Relaxed structures from a DFT study of the aqueous cleavage of the Si-H bond of Si-H at a corner of a ten-atom cage cut from silicon and capped with H, as on a (111) face (a cluster model of silicon) by water; 3 further explicit waters

They can include metastable forms and fragments. Learned potentials proposed many of the starting structures.

The reactants' complex (24 H, 4 O and 10 Si atoms, singlet), relaxed in B3LYP-D4 in a continuum of water:
38
pbc="F F F"
Si 1.195 0.342 2.148
Si 1.326 1.754 0.278
Si 0.134 3.725 0.729
Si -2.115 3.213 1.165
Si -2.23 1.792 3.031
Si -1.047 -0.188 2.594
Si -2.007 -1.252 0.735
Si -1.865 0.147 -1.143
H -2.461 -0.536 -2.328
Si 0.372 0.699 -1.588
Si -3.047 2.126 -0.695
O 3.658 -1.91 -0.793
O 0.415 -3.426 -2.342
O 2.79 -2.461 -3.351
O 1.561 -3.422 0.149
H 1.79 1.024 3.331
H 1.971 -0.905 1.905
H 2.754 2.08 -0.006
H 0.225 4.648 -0.437
H 0.728 4.419 1.907
H -2.871 4.469 1.444
H -1.65 2.476 4.22
H -3.653 1.474 3.336
H -1.121 -1.09 3.78
H -3.437 -1.556 1.02
H -1.312 -2.543 0.474
H 0.424 1.624 -2.756
H 1.146 -0.518 -1.936
H -2.992 3.025 -1.882
H -4.478 1.813 -0.427
H 3.548 -0.965 -0.607
H 2.323 -2.832 -0.078
H 0.219 -4.342 -2.587
H 1.9 -2.806 -3.09
H 2.607 -1.669 -3.878
H 3.405 -2.017 -1.743
H 1.06 -2.943 0.826
H 0.737 -3.471 -1.406

The products' complex (24 H, 4 O and 10 Si atoms, singlet), relaxed in B3LYP-D4 in a continuum of water:
38
pbc="F F F"
Si -1.349 -3.759 1.223
Si -1.782 -2.905 -0.92
Si 0.195 -2.966 -2.185
Si 1.844 -1.659 -1.145
Si 2.265 -2.51 1.001
Si 0.297 -2.46 2.278
Si -0.465 -0.245 2.452
Si -0.902 0.628 0.311
H 2.427 2.229 2.457
Si -2.534 -0.686 -0.747
Si 1.072 0.552 -0.969
O 0.776 4.549 -1.577
O -1.671 3.399 -2.127
O 0.319 4.02 1.073
O -1.495 2.194 0.389
H -0.886 -5.17 1.114
H -2.598 -3.747 2.034
H -2.831 -3.73 -1.587
H -0.068 -2.45 -3.557
H 0.666 -4.374 -2.307
H 3.097 -1.694 -1.954
H 3.319 -1.696 1.669
H 2.763 -3.91 0.901
H 0.568 -3.003 3.641
H -1.706 -0.203 3.276
H 0.563 0.588 3.139
H -2.81 -0.14 -2.106
H -3.805 -0.642 0.029
H 2.123 1.402 -0.343
H 0.803 1.095 -2.331
H 1.484 4.002 -1.95
H -0.063 4.128 -1.889
H -1.641 2.69 -2.787
H -1.726 2.934 -1.261
H 1.09 3.596 1.48
H 0.6 4.242 0.149
H 2.906 2.819 2.403
H -0.848 2.882 0.723

An intermediate (24 H, 4 O and 10 Si atoms, singlet), relaxed in B3LYP-D4 in a continuum of water:
38
pbc="F F F"
Si 1.032 0.324 2.516
Si 1.375 1.782 0.713
Si 0.022 3.682 0.957
Si -2.21 2.973 0.899
Si -2.509 1.747 2.875
Si -1.24 -0.218 2.699
Si -1.94 -1.434 0.811
Si -1.043 -0.649 -1.213
H -1.878 -0.823 -2.444
Si 0.876 0.701 -1.316
Si -2.46 1.504 -0.93
O 3.56 -2.662 -1.924
O -0.069 -2.207 -1.572
O 1.68 -2.424 -3.555
O 1.973 -2.863 -0.022
H 1.522 0.943 3.781
H 1.831 -0.921 2.31
H 2.814 2.184 0.69
H 0.317 4.62 -0.166
H 0.356 4.4 2.222
H -3.104 4.174 0.935
H -2.104 2.522 4.084
H -3.941 1.371 3.06
H -1.438 -1.06 3.918
H -3.431 -1.348 0.766
H -1.627 -2.873 1.078
H 0.657 1.765 -2.341
H 2.12 -0.011 -1.734
H -2.343 2.415 -2.127
H -3.933 1.18 -0.922
H 4.093 -1.849 -1.867
H 2.964 -2.726 -1.039
H -0.638 -2.99 -1.649
H 0.95 -2.294 -2.875
H 1.701 -1.61 -4.082
H 2.842 -2.523 -2.69
H 2.083 -2.2 0.679
H 1.14 -2.604 -0.526

A reactant or product on its own (16 H, 1 O and 10 Si atoms, singlet), relaxed in B3LYP-D4 in a continuum of water:
27
pbc="F F F"
O -0.204 -1.137 -3.693
Si -0.153 -0.662 -2.081
Si -1.852 0.89 -1.586
Si -1.662 1.619 0.638
Si -1.861 -0.221 2.08
Si -0.174 -1.782 1.607
Si 1.921 -0.771 1.915
Si 2.133 1.068 0.473
Si 0.438 2.621 0.945
Si 1.94 0.347 -1.755
Si -0.368 -2.497 -0.622
H -1.012 -1.572 -4.009
H -1.753 2.056 -2.509
H -3.186 0.258 -1.796
H -2.74 2.609 0.932
H -3.199 -0.854 1.909
H -1.745 0.231 3.494
H -0.305 -2.957 2.518
H 2.06 -0.318 3.327
H 3.004 -1.756 1.64
H 3.468 1.706 0.664
H 0.571 3.803 0.047
H 0.571 3.095 2.35
H 3.023 -0.627 -2.067
H 2.088 1.509 -2.676
H 0.688 -3.506 -0.92
H -1.691 -3.151 -0.827
